Relaxed structures from a DFT study of these cases:
- N on O's site with added H near the interface of amorphous SiO2 on amorphous InGaZnO4 (model 2)
- N on O's site near the interface of amorphous SiO2 on amorphous InGaZnO4 (model 2)

They can include metastable forms and reference structures, such as a clean host or a free molecule. Learned potentials proposed many of the starting structures, and made any amorphous part.

A periodic cell (Ga20HIn20NO149Si35Zn20, charge +4), relaxed in r2SCAN:
246
Lattice="11 0 0 0 11 0 0 0 26.7144" pbc="T T T"
In 8.365 5.735 0.035
In 0.038 9.055 0.091
Zn 9.033 1.191 0.216
O 7.009 1.452 0.181
O 3.553 9.027 0.199
O 7.252 3.939 0.548
Zn 10.749 3.537 0.591
O 6.718 6.886 0.76
Zn 5.899 0.142 0.913
O 6.835 9.473 0.913
Ga 2.597 10.518 1.12
O 9.77 10.603 1.086
Zn 2.666 7.573 1.264
O 9.783 7.922 1.39
Zn 2.363 2.542 1.677
O 3.944 6.229 1.69
O 4.268 0.052 1.812
O 9.575 2.431 1.817
O 1.477 9.196 1.848
O 1.05 4.067 2.008
O 9.109 5.367 2.068
O 1.664 0.838 2.23
Zn 10.716 6.573 2.341
In 8.45 9.235 2.328
Zn 10.562 0.75 2.487
In 7.893 3.435 2.577
In 5.724 6.636 2.584
O 1.508 6.856 2.909
O 3.48 3.266 3.013
In 2.826 5.219 3.172
O 6.623 2.014 3.418
O 7.473 7.628 3.474
Ga 4.613 10.238 3.466
O 6.771 5.059 3.627
O 9.002 10.851 3.571
Ga 1.642 8.6 3.668
O 3.557 8.746 3.716
In 0.056 3.608 3.766
Ga 8.511 5.981 3.819
O 6.427 10.176 3.772
Zn 4.816 2.363 4.011
O 0.14 1.606 4.21
Zn 1.948 0.863 4.328
O 9.149 4.05 4.386
O 4.444 6.217 4.405
O 10.098 6.715 4.41
O 3.9 0.585 4.526
Ga 7.342 0.684 4.489
O 0.903 10.02 4.652
O 1.542 4.649 5.042
Zn 6.925 8.636 5.145
Zn 10.076 10.976 5.201
Ga 5.751 5.121 5.312
Ga 3.737 7.68 5.439
O 1.806 7.771 5.53
O 4.59 3.605 5.603
O 8.688 1.29 5.699
O 5.07 8.97 5.955
Ga 2.767 3.625 6.084
In 0.247 6.319 6.129
O 6.657 6.716 6.127
O 8.409 9.534 6.06
O 6.24 0.932 6.227
O 2.274 1.823 6.163
In 9.043 3.263 6.403
O 7.058 4.209 6.387
Ga 1.121 9.448 6.489
In 4.39 10.979 6.522
O 10.996 10.958 6.931
O 3.975 6.642 7.018
O 9.556 5.301 7.101
Zn 6.132 2.692 7.221
Ga 7.751 5.787 7.319
O 2.721 9.879 7.261
Zn 7.9 0.386 7.351
Ga 0.878 1.498 7.383
O 10.862 3.011 7.431
Zn 5.563 7.696 7.503
O 10.898 8.299 7.455
Ga 9.078 8.813 7.593
O 2.799 4.074 7.859
O 7.979 2.278 8.125
O 1.072 6.066 8.181
Ga 2.967 5.925 8.352
O 8.238 7.376 8.372
O 4.444 0.62 8.568
Zn 0.043 4.468 8.716
Zn 3.387 2.486 8.827
O 8.376 10.105 8.77
O 1.718 1.447 9.026
O 5.366 3.064 8.954
O 7.181 5.225 9.048
O 5.428 8.751 9.017
Ga 0.669 7.786 9.247
In 3.539 9.694 9.182
O 2.579 7.729 9.544
Ga 8.59 2.665 9.818
O 4.134 5.707 9.811
Ga 8.713 6.133 9.829
Ga 5.65 4.646 9.906
O 0.482 9.549 10.019
O 9.984 1.485 10.057
O 9.476 4.347 10.148
Zn 9.805 10.55 10.057
O 10.358 7.003 10.282
In 7.004 8.893 10.325
In 5.277 1.288 10.452
Ga 0.706 1.972 10.463
O 1.054 3.805 10.744
O 3.713 2.65 10.79
O 7.33 2.096 11.074
Ga 3.692 7.06 11.129
O 3.489 10.589 11.052
O 7.884 7.082 11.184
O 6.074 10.569 11.313
O 8.706 9.707 11.523
Ga 2.739 3.932 11.609
O 5.913 4.709 11.725
In 1.558 10.087 11.721
O 5.304 7.845 11.834
Zn 10.581 4.609 11.884
O 0.903 1.075 12.03
O 2.967 5.678 12.24
In 9.644 7.928 12.269
O 2.709 8.255 12.271
In 7.561 0.326 12.507
Zn 6.925 3.353 12.642
O 10.804 6.251 12.836
In 6.674 6.378 12.773
In 4.381 9.618 12.779
Zn 1.488 7.034 13.19
O 0.304 9.011 13.271
O 6.124 1.842 13.449
O 2.621 3.363 13.354
O 10.381 3.406 13.54
O 8.104 4.673 13.489
O 8.966 0.734 13.841
O 8.175 7.513 13.823
O 2.411 10.489 13.771
In 1.001 2.016 13.851
O 5.642 10.485 14.154
In 3.46 5.015 14.276
O 5.267 6.173 14.383
Si 9.219 4.042 14.514
Si 1.12 9.823 14.467
Si 5.593 1.003 14.75
O 0.153 0.049 14.957
O 2.124 6.441 15.091
Si 9.508 10.968 15.129
O 4.125 1.491 15.237
Si 8.148 8.085 15.342
O 8.956 9.468 15.269
O 8.386 3.042 15.47
H 10.991 5.277 15.475
O 3.996 8.184 15.549
O 1.647 2.539 15.673
N 10.023 5.054 15.702
Si 5.282 7.2 15.682
O 6.577 8.129 15.745
O 1.414 8.868 15.719
O 6.608 1.2 16.004
Si 2.504 7.731 16.056
Si 3.155 2.397 16.15
O 3.894 3.952 16.153
O 9.177 0.745 16.49
Si 8.004 1.848 16.507
O 8.843 7.213 16.494
O 5.085 6.2 16.933
Si 9.414 5.855 17.143
Si 4.658 4.725 17.436
O 2.542 7.523 17.634
O 3.107 1.92 17.669
O 5.93 3.874 17.856
O 8.254 5.012 17.857
O 7.98 2.392 18.016
O 10.537 6.226 18.226
O 0.71 0.782 18.446
Si 7.406 3.805 18.526
O 3.631 4.816 18.646
Si 1.986 1.764 18.823
Si 2.583 7.925 19.214
O 1.383 3.19 19.282
O 9.843 9.773 19.321
O 2.987 9.462 19.481
Si 10.832 0.053 19.613
Si 10.866 6.569 19.794
O 1.143 7.544 19.814
O 2.874 1.082 19.995
O 3.666 7.037 19.994
O 7.391 3.863 20.128
Si 3.804 5.446 20.144
O 9.907 1.136 20.414
O 0.132 5.154 20.55
O 9.701 7.432 20.53
Si 2.551 10.602 20.559
Si 1.268 3.996 20.683
O 5.273 5.228 20.702
Si 9.288 8.992 20.674
O 0.949 10.509 20.669
O 2.668 4.739 21.04
O 7.699 9.049 21.048
Si 6.507 4.454 21.357
O 1.002 2.875 21.823
Si 9.391 0.601 21.862
O 9.825 9.983 21.912
O 7.771 0.541 21.996
O 3.18 10.482 22.017
O 7.375 5.502 22.205
O 5.895 3.272 22.272
Si 7.227 10.016 22.289
O 5.639 9.879 22.389
O 10.052 1.526 23.007
Si 4.383 10.628 23.057
Si 0.48 2.27 23.21
O 4.852 1.129 23.414
O 9.625 4.964 23.412
O 8.873 7.394 23.411
Si 8.278 5.875 23.477
Si 5.31 2.651 23.619
O 7.819 9.701 23.787
O 1.405 1.218 24.063
O 3.965 3.4 24.21
O 0.496 3.48 24.282
O 0.934 6.028 24.312
Si 8.879 8.658 24.421
O 3.884 9.945 24.439
Si 10.789 4.896 24.505
O 6.463 2.822 24.771
O 7.523 5.62 24.869
O 3.224 7.355 24.852
O 10.292 9.229 24.906
Si 2.054 6.384 25.421
Si 4.018 8.663 25.392
O 5.603 8.333 25.479
Si 1.225 1.271 25.675
Si 3.474 3.545 25.733
O 8.199 8.105 25.833
O 2.738 4.967 25.962
O 10.222 4.924 26.057
O 10.806 1.826 26.244
O 2.396 2.366 26.296
O 1.545 10.818 26.322
Si 6.366 2.902 26.381
O 1.3 7.17 26.632
Si 6.762 8.232 26.562
O 4.766 3.185 26.704

A periodic cell (Ga20HIn20NO149Si35Zn20, charge +3, net moment 1 μB), relaxed in r2SCAN:
246
Lattice="11 0 0 0 11 0 0 0 26.7144" pbc="T T T"
In 10.962 9.013 0.023
In 8.379 5.882 0.126
O 3.46 9.035 0.11
Zn 9.001 1.156 0.214
O 6.974 1.514 0.152
Zn 10.698 3.537 0.572
O 7.191 4.017 0.568
O 6.608 6.949 0.734
Zn 5.859 0.238 0.933
O 6.708 9.517 0.914
O 9.7 10.516 0.954
Ga 2.51 10.488 1.064
Zn 2.647 7.528 1.208
O 9.675 7.751 1.224
Zn 2.339 2.507 1.701
O 3.903 6.192 1.718
O 4.201 0.018 1.756
O 9.563 2.407 1.822
O 1.428 9.136 1.805
O 1.017 4.045 1.985
O 1.591 0.806 2.134
O 9.063 5.313 2.097
In 8.431 9.179 2.196
Zn 10.675 6.559 2.334
Zn 10.545 0.652 2.402
In 7.86 3.419 2.541
In 5.673 6.623 2.594
O 1.438 6.79 2.977
O 3.423 3.228 3.079
In 2.768 5.178 3.167
O 6.59 1.938 3.295
O 7.43 7.597 3.43
Ga 4.556 10.189 3.392
O 8.923 10.732 3.495
O 6.722 5.027 3.642
Ga 1.659 8.545 3.605
In 10.978 3.473 3.68
O 3.562 8.667 3.713
Ga 8.465 5.957 3.813
O 6.338 10.116 3.79
Zn 4.819 2.305 3.981
Zn 1.91 0.751 4.196
Ga 7.364 0.601 4.332
O 0.138 1.536 4.259
O 3.851 0.539 4.439
O 9.112 4.023 4.366
O 10.011 6.761 4.412
O 4.398 6.155 4.476
O 0.951 9.921 4.63
O 1.496 4.542 5.053
Zn 6.884 8.617 5.107
Zn 10.064 10.971 5.099
Ga 5.739 5.071 5.321
Ga 3.73 7.613 5.496
O 8.596 1.247 5.592
O 4.609 3.53 5.621
O 1.822 7.684 5.592
Ga 2.76 3.469 5.998
In 0.277 6.238 5.978
O 5.018 8.907 6.021
O 6.67 6.71 6.121
O 8.31 9.51 6.105
O 6.127 0.929 6.212
O 2.352 1.662 6.233
In 8.97 3.145 6.322
O 7.052 4.206 6.44
In 4.297 10.978 6.436
Ga 1.131 9.371 6.46
O 10.915 10.802 6.902
O 9.609 5.215 6.979
Zn 7.784 0.315 7.203
Zn 6.064 2.66 7.205
Ga 7.821 5.794 7.249
O 3.979 6.589 7.172
Ga 0.836 1.333 7.294
O 10.812 2.841 7.321
O 2.699 9.843 7.286
Zn 5.598 7.655 7.524
O 10.964 8.256 7.55
Ga 9.177 8.86 7.541
O 2.773 3.894 7.798
O 7.959 2.174 8.106
O 1.092 6.01 8.249
Ga 2.936 5.66 8.309
O 8.492 7.327 8.303
Zn 10.953 4.412 8.374
O 4.481 0.579 8.561
Zn 3.261 2.245 8.73
O 8.385 10.104 8.757
O 1.594 1.164 8.978
O 5.427 3.109 9.012
O 7.006 5.53 9.001
O 5.449 8.685 9.079
In 3.6 9.689 9.149
Ga 0.631 7.657 9.282
Ga 8.583 2.664 9.734
O 9.381 4.395 9.834
Ga 8.65 6.192 9.795
O 2.492 7.859 9.754
Ga 5.649 4.704 9.868
O 3.86 5.443 10.01
Zn 9.796 10.684 9.982
O 9.994 1.57 10.132
In 7.072 9.133 10.214
In 5.351 1.418 10.336
O 0.094 9.256 10.327
Ga 0.769 2.005 10.366
O 1.284 3.8 10.441
O 10.475 6.726 10.522
O 3.54 2.392 10.742
O 7.917 7.305 11.106
O 3.406 10.5 11.065
O 7.39 2.198 11.154
Ga 3.001 4.11 11.246
Zn 10.891 4.909 11.16
Ga 3.417 7.155 11.257
O 6.044 10.698 11.359
O 8.666 9.953 11.537
O 5.963 4.821 11.697
In 1.484 10.027 11.662
O 0.963 1.076 11.929
O 5.111 7.804 11.858
In 9.645 8.186 12.165
O 2.552 5.787 12.26
In 7.612 0.49 12.53
O 2.61 8.362 12.561
Zn 7.025 3.522 12.653
In 6.653 6.556 12.675
In 4.431 9.655 12.692
O 10.566 3.977 12.783
O 3.5 3.496 13.003
In 2.26 1.852 13.273
O 0.222 9.235 13.333
O 10.446 6.535 13.421
Zn 1.324 7.139 13.432
O 8.166 4.978 13.471
O 6.353 2.025 13.697
Si 9.778 5.046 13.657
O 8.018 7.877 13.707
O 2.32 10.795 13.854
In 3.517 5.176 14.139
O 5.508 10.618 14.162
O 8.648 0.506 14.254
O 5.348 6.259 14.418
Si 1.06 10.018 14.533
Si 5.561 1.104 14.758
O 1.777 2.877 15.031
H 0.196 3.656 15.117
O 4.085 1.668 15.162
N 10.435 4.355 15.25
O 2.224 6.497 15.154
O 0.049 0.034 15.279
Si 8.206 7.969 15.304
Si 9.46 10.783 15.393
O 1.557 8.951 15.627
O 4.122 8.239 15.676
O 9.139 9.223 15.656
Si 5.37 7.21 15.765
Si 3.042 2.632 15.975
O 8.91 6.66 15.989
O 6.721 8.052 15.951
O 3.858 4.088 16.148
Si 2.594 7.815 16.075
O 6.383 1.149 16.226
O 10.361 4.606 16.54
O 8.988 0.496 16.82
Si 7.695 1.327 17.043
O 5.152 6.207 17.014
Si 9.348 5.785 17.254
O 2.663 2.059 17.389
Si 4.598 4.771 17.47
O 2.511 7.619 17.657
O 5.815 3.821 17.915
O 8.144 4.96 17.901
O 7.865 2.371 18.182
O 10.237 6.501 18.343
O 0.479 0.877 18.412
Si 7.257 3.832 18.635
Si 1.761 1.86 18.708
O 3.554 4.869 18.659
O 1.223 3.281 19.245
Si 2.527 7.996 19.241
O 9.758 9.822 19.368
O 2.936 9.528 19.511
Si 10.709 0.131 19.647
O 2.797 1.164 19.733
O 1.076 7.612 19.813
Si 10.766 6.693 19.892
O 3.591 7.083 20.02
O 7.287 3.905 20.215
Si 3.706 5.49 20.172
O 9.761 1.216 20.409
O 0.02 5.224 20.524
Si 2.498 10.758 20.486
O 0.901 10.661 20.643
Si 1.141 4.048 20.678
O 5.166 5.238 20.735
O 9.674 7.544 20.711
Si 9.213 9.09 20.765
O 2.544 4.787 21.027
O 7.617 9.143 21.052
Si 6.374 4.471 21.459
O 0.885 2.901 21.781
Si 9.261 0.705 21.883
O 9.755 10.117 21.939
O 3.171 10.803 21.919
O 7.64 0.627 21.965
O 5.754 3.228 22.266
O 7.216 5.494 22.33
O 5.535 9.921 22.341
Si 7.121 10.095 22.304
O 9.92 1.646 23.002
Si 4.304 10.684 23.046
Si 0.382 2.328 23.208
O 9.545 5.072 23.414
O 8.656 7.476 23.38
O 4.87 1.101 23.567
Si 8.167 5.934 23.57
Si 5.253 2.656 23.679
O 7.749 9.824 23.777
O 1.305 1.255 24.018
O 3.888 3.393 24.206
O 0.422 3.548 24.24
O 0.88 6.056 24.271
O 3.693 9.877 24.291
Si 8.771 8.722 24.41
Si 10.709 4.957 24.506
O 6.426 2.929 24.77
O 3.193 7.309 24.799
O 10.236 9.182 24.822
O 7.5 5.684 24.986
Si 3.923 8.663 25.325
Si 2.005 6.375 25.387
O 5.523 8.416 25.404
Si 1.155 1.268 25.649
Si 3.405 3.536 25.739
O 8.082 8.242 25.825
O 2.666 4.955 25.941
O 10.182 4.957 26.059
O 10.741 1.846 26.189
O 1.474 10.801 26.243
O 2.342 2.346 26.262
Si 6.335 2.978 26.391
Si 6.637 8.297 26.541
O 1.262 7.159 26.594
O 4.713 3.2 26.692

A periodic cell (Ga20HIn20NO149Si35Zn20, charge +3, net moment 1 μB), relaxed in r2SCAN:
246
Lattice="11 0 0 0 11 0 0 0 26.7144" pbc="T T T"
O 4.688 3.186 -0.002
In 8.387 5.864 0.108
O 3.44 9.018 0.097
Zn 8.982 1.159 0.216
O 6.955 1.502 0.161
Zn 10.711 3.52 0.575
O 7.178 4.005 0.563
O 6.62 6.932 0.727
Zn 5.831 0.195 0.873
O 6.705 9.495 0.884
O 9.69 10.516 0.937
Ga 2.503 10.469 1.071
Zn 2.624 7.515 1.195
O 9.673 7.753 1.194
O 4.197 0.01 1.749
Zn 2.356 2.497 1.724
O 3.899 6.198 1.718
O 9.567 2.405 1.83
O 1.421 9.124 1.816
O 1.034 4.043 1.981
O 1.596 0.797 2.145
O 9.073 5.322 2.079
In 8.437 9.187 2.172
Zn 10.695 6.592 2.309
Zn 10.56 0.652 2.394
In 7.875 3.448 2.533
In 5.674 6.645 2.583
O 1.447 6.8 3.005
O 3.421 3.227 3.12
In 2.782 5.187 3.175
O 6.615 1.984 3.322
O 7.43 7.629 3.415
Ga 4.58 10.222 3.402
O 8.98 10.734 3.483
O 6.741 5.061 3.644
Ga 1.687 8.568 3.617
In 0.002 3.489 3.683
O 3.591 8.693 3.709
Ga 8.475 5.992 3.786
O 6.371 10.156 3.775
Zn 4.848 2.334 4.019
Zn 1.934 0.779 4.208
Ga 7.437 0.62 4.269
O 0.163 1.561 4.277
O 9.14 4.061 4.359
O 10.013 6.821 4.363
O 3.877 0.565 4.455
O 4.431 6.19 4.474
O 0.99 9.95 4.659
Zn 10.101 0 5.126
O 1.512 4.58 5.064
Zn 6.914 8.653 5.099
Ga 5.773 5.126 5.333
Ga 3.771 7.648 5.491
O 8.604 1.272 5.577
O 4.634 3.586 5.643
O 1.872 7.723 5.599
In 0.285 6.323 5.922
Ga 2.784 3.513 6.015
O 5.041 8.959 6.015
O 8.358 9.538 6.072
O 6.707 6.771 6.152
O 6.114 0.986 6.285
O 2.396 1.7 6.255
In 8.994 3.186 6.3
O 7.086 4.269 6.445
In 4.294 0.03 6.475
Ga 1.187 9.424 6.494
O 9.655 5.295 6.949
O 10.974 10.86 6.942
Zn 7.785 0.364 7.186
Zn 6.078 2.734 7.207
O 4.029 6.617 7.172
Ga 0.89 1.397 7.342
O 10.829 2.887 7.324
Ga 7.864 5.849 7.273
O 2.743 9.878 7.367
Zn 5.61 7.736 7.527
O 10.988 8.256 7.479
Ga 9.215 8.896 7.514
O 2.754 3.95 7.814
O 8.001 2.262 8.077
Zn 0.031 4.495 8.305
Ga 2.985 5.707 8.327
O 1.158 6.093 8.344
O 8.514 7.399 8.355
O 4.513 0.634 8.636
O 8.435 10.174 8.705
Zn 3.332 2.344 8.805
O 1.67 1.304 9.022
O 5.359 3.186 9.001
O 7.131 5.493 9.039
O 5.501 8.709 9.118
Ga 0.715 7.75 9.272
In 3.683 9.778 9.256
Ga 8.716 2.775 9.656
O 9.541 4.494 9.792
Ga 8.745 6.255 9.835
O 2.593 7.967 9.824
Ga 5.682 4.783 9.856
Zn 9.911 10.729 9.868
O 3.897 5.501 10.017
O 10.052 1.621 10.145
O 0.333 9.447 10.062
In 7.18 9.156 10.181
In 5.512 1.476 10.323
Ga 0.804 2.058 10.452
O 1.421 3.824 10.537
O 10.558 6.88 10.597
O 3.694 2.407 10.934
O 7.489 2.309 11.014
Zn 0.044 5.029 11.138
O 7.961 7.33 11.154
Ga 3.103 4.197 11.338
Ga 3.495 7.239 11.314
O 3.528 10.6 11.257
O 6.193 10.731 11.296
O 8.837 9.94 11.446
In 1.549 9.986 11.624
O 5.908 4.918 11.688
O 1.087 1.047 11.948
O 5.166 7.904 11.963
O 2.642 5.85 12.294
In 9.628 8.198 12.319
In 7.784 0.561 12.358
Zn 7.056 3.605 12.513
O 2.651 8.388 12.614
O 10.563 4.039 12.68
In 6.69 6.625 12.714
In 2.811 1.656 12.873
In 4.522 9.707 12.91
O 3.526 3.581 13.124
O 6.268 2.039 13.286
O 8.144 5.069 13.315
O 0.304 9.264 13.325
O 10.452 6.52 13.529
Zn 1.334 7.148 13.451
Si 9.747 5.022 13.601
O 8.045 8.009 13.813
O 2.52 10.773 13.896
O 8.854 0.608 14.021
In 3.603 5.281 14.184
O 5.776 10.741 14.263
O 5.445 6.3 14.464
Si 1.175 10.062 14.506
Si 5.859 1.311 14.673
O 1.895 2.494 14.882
O 9.816 4.098 15.091
O 0.174 0.125 15.193
O 4.352 1.725 15.198
H 1.119 1.983 15.176
O 2.256 6.547 15.157
Si 9.543 0.047 15.325
Si 8.226 8.166 15.421
O 4.163 8.287 15.624
O 1.594 9.004 15.645
O 9.046 9.531 15.744
O 6.889 1.956 15.795
Si 5.403 7.25 15.816
Si 3.165 2.514 15.94
O 8.934 6.822 16.075
Si 2.638 7.864 16.068
O 6.73 8.107 16.065
O 3.712 4.077 16.152
N 9.063 4.066 16.183
O 9.279 1.152 16.506
Si 8.233 2.346 16.602
O 5.038 6.193 16.986
Si 8.992 5.672 17.202
O 2.615 1.952 17.302
Si 4.459 4.777 17.488
O 2.616 7.626 17.637
O 5.618 3.789 17.994
O 7.657 5.346 18.025
O 7.96 2.721 18.125
O 10.195 5.957 18.209
O 0.473 0.767 18.365
Si 1.746 1.757 18.658
Si 7.08 3.957 18.682
O 3.408 4.934 18.663
O 1.206 3.177 19.199
Si 2.41 7.927 19.221
O 9.746 9.728 19.284
O 0.896 7.483 19.532
O 2.816 9.447 19.533
Si 10.671 0.047 19.597
O 2.791 1.075 19.678
Si 10.657 6.476 19.717
Si 3.587 5.45 20.216
O 3.36 7.034 20.155
O 7.179 3.926 20.26
O 9.714 1.118 20.356
O 0.002 5.114 20.526
O 9.533 7.382 20.452
Si 2.445 10.707 20.485
Si 9.146 8.955 20.635
O 0.847 10.646 20.647
Si 1.098 3.914 20.652
O 5.066 5.259 20.754
O 7.556 9.026 20.973
O 2.502 4.619 21.053
Si 6.274 4.492 21.491
O 0.826 2.749 21.731
Si 9.232 0.567 21.818
O 9.697 9.959 21.838
O 7.612 0.52 21.898
O 3.128 10.781 21.913
Si 7.08 9.995 22.223
O 5.67 3.236 22.287
O 5.488 9.86 22.288
O 7.119 5.513 22.364
O 9.905 1.467 22.97
Si 4.283 10.64 23.018
Si 0.336 2.21 23.175
O 9.484 4.999 23.395
O 8.699 7.419 23.356
O 4.862 1.052 23.548
Si 8.136 5.904 23.563
Si 5.208 2.615 23.686
O 7.7 9.733 23.704
O 1.288 1.195 24.029
O 3.838 3.329 24.226
O 0.356 3.467 24.167
O 0.847 5.984 24.265
O 3.682 9.833 24.27
Si 8.761 8.69 24.362
Si 10.669 4.88 24.467
O 6.381 2.9 24.778
O 3.151 7.273 24.8
O 10.21 9.194 24.786
O 7.481 5.678 24.989
Si 3.899 8.625 25.312
Si 1.961 6.333 25.383
O 5.497 8.363 25.4
Si 1.134 1.238 25.655
Si 3.375 3.503 25.757
O 8.073 8.222 25.786
O 2.632 4.922 25.952
O 10.161 4.891 26.03
O 10.725 1.829 26.192
O 2.319 2.312 26.281
O 1.447 10.773 26.26
Si 6.31 2.964 26.398
Si 6.635 8.267 26.514
O 1.225 7.133 26.589
In 10.943 9.017 26.699

A periodic cell (Ga20HIn20NO149Si35Zn20, charge +3, net moment 1 μB), relaxed in r2SCAN:
246
Lattice="11 0 0 0 11 0 0 0 26.7144" pbc="T T T"
In 10.975 9.013 0.001
O 6.982 1.499 0.143
In 8.378 5.863 0.082
O 3.468 9.042 0.107
Zn 9.012 1.155 0.2
O 7.209 4.004 0.545
Zn 10.71 3.535 0.567
O 6.618 6.934 0.719
Zn 5.855 0.214 0.901
O 6.727 9.504 0.897
O 9.713 10.517 0.938
Ga 2.519 10.493 1.068
Zn 2.651 7.537 1.205
O 9.696 7.752 1.207
Zn 2.363 2.519 1.69
O 3.9 6.197 1.72
O 4.211 0.022 1.761
O 9.571 2.409 1.824
O 1.433 9.144 1.809
O 1.025 4.052 1.984
O 1.603 0.82 2.138
O 9.055 5.322 2.077
In 8.454 9.169 2.171
Zn 10.688 6.554 2.311
Zn 10.562 0.654 2.388
In 7.864 3.435 2.524
In 5.675 6.631 2.579
O 1.439 6.801 2.991
O 3.436 3.239 3.08
In 2.768 5.186 3.174
O 6.594 1.964 3.303
O 7.42 7.614 3.419
Ga 4.555 10.213 3.41
O 8.959 10.721 3.476
O 6.72 5.043 3.644
Ga 1.656 8.562 3.611
In 10.982 3.475 3.674
O 3.558 8.687 3.717
Ga 8.459 5.974 3.789
O 6.341 10.138 3.795
Zn 4.822 2.318 4.013
Zn 1.907 0.763 4.204
Ga 7.414 0.601 4.252
O 0.134 1.542 4.27
O 9.116 4.036 4.356
O 9.999 6.785 4.379
O 3.845 0.557 4.46
O 4.403 6.178 4.477
O 0.956 9.933 4.657
O 1.479 4.558 5.064
Zn 6.874 8.629 5.101
Zn 10.072 10.979 5.122
Ga 5.735 5.096 5.326
Ga 3.723 7.627 5.492
O 8.564 1.24 5.575
O 4.585 3.564 5.643
O 1.825 7.696 5.604
Ga 2.738 3.489 6.024
In 0.243 6.286 5.957
O 4.999 8.93 6.021
O 8.318 9.5 6.083
O 6.668 6.738 6.158
O 6.065 0.962 6.298
O 2.35 1.675 6.268
In 8.951 3.156 6.296
O 7.039 4.233 6.44
In 4.248 0.006 6.479
Ga 1.136 9.385 6.496
O 10.928 10.824 6.938
O 9.601 5.252 6.978
Zn 7.735 0.323 7.18
Zn 6.031 2.703 7.222
O 3.961 6.587 7.179
Ga 0.836 1.364 7.341
O 10.774 2.851 7.341
Ga 7.811 5.806 7.284
O 2.694 9.845 7.362
Zn 5.56 7.69 7.516
O 10.936 8.217 7.495
Ga 9.162 8.85 7.528
O 2.679 3.922 7.824
O 7.949 2.226 8.064
Ga 2.91 5.681 8.329
Zn 10.963 4.441 8.36
O 1.078 6.048 8.356
O 8.47 7.349 8.386
O 4.444 0.596 8.64
O 8.369 10.127 8.711
Zn 3.263 2.306 8.798
O 1.599 1.272 9.029
O 5.27 3.148 9.003
O 7.061 5.436 9.041
O 5.44 8.645 9.112
In 3.634 9.721 9.242
Ga 0.63 7.679 9.306
Ga 8.638 2.714 9.656
O 9.469 4.426 9.846
Ga 5.585 4.752 9.846
O 2.505 7.935 9.842
Ga 8.673 6.182 9.855
Zn 9.826 10.666 9.901
O 3.79 5.464 10.028
O 0.222 9.36 10.1
O 9.968 1.558 10.165
In 7.116 9.087 10.176
In 5.402 1.433 10.346
Ga 0.725 1.989 10.466
O 1.279 3.772 10.631
O 10.492 6.781 10.673
O 3.587 2.379 10.944
O 7.388 2.263 10.984
O 7.878 7.256 11.16
O 3.465 10.543 11.228
Zn 10.865 4.886 11.32
Ga 3.401 7.198 11.332
O 6.116 10.669 11.27
Ga 2.997 4.166 11.355
O 8.753 9.855 11.463
In 1.499 9.91 11.607
O 5.779 4.896 11.676
O 5.084 7.873 11.938
O 1.021 0.965 11.952
In 7.7 0.509 12.311
O 2.523 5.818 12.313
In 9.559 8.097 12.318
Zn 6.899 3.548 12.47
O 2.583 8.339 12.641
In 6.588 6.593 12.711
In 2.716 1.634 12.892
O 10.332 3.842 12.855
In 4.463 9.679 12.893
O 3.428 3.566 13.147
O 6.052 1.982 13.165
O 7.948 4.992 13.329
O 0.248 9.15 13.338
Zn 1.208 7.097 13.504
O 10.31 6.341 13.615
Si 9.523 4.878 13.731
O 8.902 0.841 13.841
O 7.982 7.977 13.797
O 2.492 10.713 13.871
In 3.516 5.288 14.189
O 5.772 10.708 14.234
O 5.334 6.357 14.452
Si 1.133 10.012 14.474
Si 5.795 1.292 14.604
O 1.873 2.46 14.924
O 0.153 0.145 15.06
Si 9.524 0.186 15.146
O 4.326 1.671 15.232
H 1.127 1.92 15.244
O 2.183 6.554 15.201
N 9.201 4.066 15.448
Si 8.145 8.314 15.379
O 6.898 2.016 15.605
O 4.059 8.344 15.637
O 8.875 9.747 15.556
O 1.497 9.012 15.675
Si 5.319 7.327 15.79
Si 3.172 2.523 15.952
O 6.645 8.191 16.002
O 3.756 4.083 16.118
Si 2.552 7.883 16.107
O 9.007 7.192 16.188
O 9.331 1.293 16.323
Si 8.292 2.495 16.269
O 9.856 4.713 16.439
O 4.971 6.289 16.976
O 2.644 2.022 17.341
Si 9.237 6.06 17.299
Si 4.523 4.814 17.434
O 2.504 7.684 17.683
O 8.16 3.012 17.767
O 5.808 3.954 17.832
O 7.87 5.575 18.001
O 10.377 6.412 18.336
O 0.499 0.853 18.392
Si 7.274 4.138 18.513
O 3.505 4.857 18.646
Si 1.772 1.841 18.695
O 1.24 3.262 19.233
Si 2.544 7.999 19.282
O 9.791 9.796 19.348
Si 10.718 0.12 19.63
O 2.969 9.52 19.569
O 2.825 1.157 19.707
Si 10.805 6.66 19.901
O 1.106 7.599 19.875
O 3.616 7.059 20.016
O 7.301 3.943 20.096
Si 3.709 5.465 20.163
O 9.768 1.198 20.394
Si 2.514 10.773 20.499
O 0.046 5.201 20.564
O 0.916 10.681 20.639
Si 1.159 4.018 20.676
O 5.172 5.202 20.707
O 9.67 7.512 20.663
Si 9.222 9.065 20.732
O 2.563 4.753 21.031
O 7.627 9.117 21.031
Si 6.418 4.451 21.386
O 0.909 2.858 21.767
Si 9.271 0.678 21.863
O 9.764 10.086 21.916
O 3.178 10.853 21.936
O 7.653 0.602 21.962
O 5.827 3.209 22.228
O 7.253 5.476 22.27
O 5.537 9.908 22.32
Si 7.128 10.07 22.277
O 9.935 1.613 22.99
Si 4.328 10.693 23.038
Si 0.393 2.299 23.193
O 9.557 5.04 23.397
O 8.69 7.447 23.359
Si 8.181 5.909 23.528
O 4.921 1.099 23.559
Si 5.305 2.656 23.642
O 7.745 9.783 23.756
O 1.315 1.235 24.017
O 3.934 3.39 24.174
O 0.438 3.528 24.221
O 0.887 6.044 24.266
O 3.717 9.894 24.291
Si 8.781 8.697 24.386
Si 10.721 4.936 24.487
O 6.465 2.923 24.751
O 3.189 7.324 24.788
O 10.239 9.175 24.808
O 7.499 5.666 24.941
Si 3.929 8.671 25.318
Si 2.016 6.37 25.376
O 5.526 8.406 25.4
Si 1.171 1.267 25.644
Si 3.433 3.53 25.703
O 8.093 8.21 25.803
O 2.696 4.951 25.911
O 10.189 4.94 26.042
O 10.759 1.847 26.194
O 2.365 2.347 26.243
O 1.483 10.802 26.249
Si 6.353 2.963 26.368
Si 6.65 8.282 26.524
O 1.274 7.147 26.591
O 4.734 3.191 26.666
